Relaxed structures: I4/mmm TiAl3(112) on I41/a CaMoO4(001)

1 cell of TiAl3(112) on 1 of CaMoO4(001), with [11-1] along [100]; the film is strained by +3.1% and −3.5% in the plane and −0.1% along its normal. The learned potential PET-MAD placed the film on the substrate, for up to three pairs of terminations. DFT then relaxed up to 6 Å on each side of the interface, with the rest of the substrate held and the rest of the film rigid, and the same atoms of each slab alone.

The interface (18 Al, 7 Ca, 7 Mo, 28 O and 6 Ti atoms), relaxed in r2SCAN+rVV10:
66
Lattice="5.2092 0 0 0 5.2092 0 0 0 46.08" pbc="T T F"
O 4.327 1.164 6.942
O 0.876 4.057 6.941
Mo 5.205 0.004 7.916
Ca 2.602 2.605 7.969
O 1.283 0.893 8.819
O 3.923 4.317 8.818
O 3.955 1.758 9.755
O 1.255 3.451 9.757
Ca 2.603 0 10.692
Mo 0 2.604 10.697
O 0.802 1.357 11.669
O 4.406 3.852 11.668
O 3.404 1.343 12.578
O 1.805 3.866 12.578
Ca 0 0 13.546
Mo 2.605 2.605 13.546
O 1.343 1.805 14.514
O 3.866 3.404 14.514
O 3.866 0.799 15.404
O 1.343 4.41 15.404
Mo 2.605 0 16.372
Ca 0 2.605 16.372
O 1.805 1.262 17.34
O 3.404 3.947 17.34
O 4.41 1.262 18.23
O 0.799 3.947 18.23
Mo 0 0 19.198
Ca 2.605 2.605 19.198
O 1.262 0.799 20.166
O 3.947 4.41 20.166
O 3.921 1.782 21.048
O 1.286 3.425 21.059
Mo 5.204 2.604 21.966
Ca 2.603 0.007 22.082
O 0.799 1.362 22.935
O 4.404 3.852 22.934
O 3.418 1.304 24.085
O 1.804 3.926 24.139
Ca 5.19 5.201 24.71
Mo 2.608 2.601 25.021
O 1.226 1.564 25.737
O 4.068 3.536 25.783
Al 4.018 3.089 27.539
Ti 1.547 1.723 27.613
Al 1.318 4.308 27.845
Al 4.134 0.541 27.942
Al 0.335 3.017 29.988
Ti 3.003 4.361 29.969
Al 0.425 0.432 30.079
Al 2.943 1.763 30.053
Al 1.875 0.459 32.299
Ti 4.477 1.761 32.3
Al 1.875 3.072 32.3
Al 4.478 4.363 32.297
Al 3.36 0.467 34.578
Al 0.753 1.759 34.575
Al 3.359 3.064 34.577
Ti 0.752 4.366 34.578
Al 4.839 0.456 36.849
Al 2.195 4.367 36.814
Ti 2.246 1.762 36.898
Al 4.84 3.073 36.85
Ti 3.652 4.37 39.046
Al 1.116 0.43 39.128
Al 1.126 3.091 39.127
Al 3.898 1.765 39.159

The strained slab of I4/mmm TiAl3(112) alone (18 Al and 6 Ti atoms), relaxed in r2SCAN+rVV10:
24
Lattice="5.2092 0 0 0 5.2092 0 0 0 25.6" pbc="T T F"
Al 1.34 4.378 6.982
Al 4.109 0.508 7.081
Al 4.109 3.039 7.081
Ti 1.557 1.774 7.211
Ti 2.958 4.378 9.31
Al 0.379 0.478 9.382
Al 3.015 1.774 9.418
Al 0.379 3.068 9.382
Al 1.846 0.47 11.661
Ti 4.448 1.772 11.662
Al 1.847 3.082 11.662
Al 4.449 4.374 11.659
Al 3.331 0.478 13.94
Al 0.724 1.769 13.937
Al 3.33 3.074 13.939
Ti 0.723 4.377 13.94
Al 4.81 0.467 16.211
Al 4.811 3.083 16.212
Al 2.167 4.378 16.176
Ti 2.217 1.773 16.26
Ti 3.623 4.38 18.408
Al 1.087 0.44 18.49
Al 3.869 1.776 18.521
Al 1.097 3.102 18.489
